Tl3I2Br (P-6m2)

Tl3I2Br was derived from Tl3Cl2Br (P-6m2; itself a randomly generated crystal) by replacing Cl by I.

How was it computed?
PBE: plane-wave DFT (VASP), gave the structure
GLLB-SC: DFT with a model potential (GPAW), at the PBE geometry
MACE-MPA-0: machine-learned potential, relaxed for itself

Spin-orbit coupling is left out of the properties listed below, though the crystal holds I and Tl. The formation energy's elemental references include the Br2 molecule and the I2 molecule.

Where are the atoms?
{"space_group": "P-6m2 (No. 187)", "abc_angstrom": [4.805, 4.805, 12.882], "angles": [90, 90, 120], "sites": [["I", "2h", 0.3333, 0.6667, 0.3259], ["Br", "1a", 0, 0, 0], ["Tl", "2i", 0.6667, 0.3333, 0.154], ["Tl", "1f", 0.6667, 0.3333, 0.5]]}

What does the calculation predict?
Property | PBE | GLLB-SC | MACE-MPA-0
Band gap (eV) | 2.01 | 3.57 | n/a
Formation energy (eV/atom) | −0.813 | n/a | −0.856
Volume per atom (Å³) | 42.93 | n/a | 43.42
Bulk modulus (GPa) | 14 | n/a | 14
Harmonic-mean electron mass (m_e) | 0.270 | 0.307 | n/a
Harmonic-mean hole mass (m_e) | 0.39 | 0.44 | n/a

In PBE the gap is direct; the valence edge is mainly I p and Tl s; the conduction edge is mainly Tl p. PBEsol in the program GPAW disagrees on the volume per atom, giving 38.71 Å³.

What is known of its stability?
At 0 K, PBE finds a vibration that is very soft or unstable, though PBE in the program Quantum ESPRESSO finds no imaginary vibration at the zone centre.

Computing times, on virtual CPUs of a shared server
Method | k-points | One run
PBE (VASP) | 6×6×2 | not given
PBEsol (GPAW) | 6×6×2 | 56 s on 2 CPUs
GLLB-SC (GPAW) | 6×6×2 | 35 s on 2 CPUs
MACE-MPA-0 | n/a | under 1 s on 1 CPU
One run is the wall time to compute the 6-atom cell from scratch, at fixed geometry with those k-points, plus any analysis of its bands, orbitals and charges, which differs between methods.